Relaxed structures from a DFT study of a free-standing 1.13 nm thick (11-20) film of MoP (P-6m2); 7 atomic layers

They can include metastable forms, forms that only their symmetry keeps from distorting, and reference structures, such as a clean host or a free molecule. Many lattices were held, and may come from another functional.

A film (7 Mo and 7 P atoms), relaxed in PBEsol:
14
Lattice="3.1801 0 0 0 5.6048 0 0 0 24.7" pbc="T T F"
P 1.59 1.941 7.438
Mo 0 0.149 7.824
P 1.59 4.607 9.139
Mo 0 2.748 9.179
Mo 0 5.576 10.741
P 1.59 1.825 10.752
Mo 0 2.768 12.35
P 1.59 4.644 12.35
P 1.59 1.825 13.948
Mo 0 5.576 13.959
Mo 0 2.748 15.521
P 1.59 4.607 15.561
Mo 0 0.149 16.876
P 1.59 1.941 17.262

A film (7 Mo and 7 P atoms), relaxed in r2SCAN:
14
Lattice="3.1801 0 0 0 5.6048 0 0 0 24.7" pbc="T T F"
P 1.59 1.94 7.383
Mo 0 0.131 7.746
Mo 0 2.747 9.139
P 1.59 4.618 9.09
P 1.59 1.83 10.731
Mo 0 5.577 10.715
Mo 0 2.764 12.35
P 1.59 4.65 12.35
P 1.59 1.83 13.969
Mo 0 5.577 13.985
Mo 0 2.747 15.561
P 1.59 4.618 15.61
Mo 0 0.131 16.954
P 1.59 1.94 17.317

A film (7 Mo and 7 P atoms, net moment 3.5 μB), relaxed in r2SCAN:
14
Lattice="3.1801 0 0 0 5.6048 0 0 0 24.7" pbc="T T F"
P 1.59 1.947 7.361
Mo 0 0.139 7.723
Mo 0 2.763 9.122
P 1.59 4.605 9.106
P 1.59 1.828 10.729
Mo 0 5.562 10.715
Mo 0 2.768 12.35
P 1.59 4.647 12.35
P 1.59 1.828 13.971
Mo 0 5.562 13.985
Mo 0 2.763 15.578
P 1.59 4.605 15.594
Mo 0 0.139 16.977
P 1.59 1.947 17.339
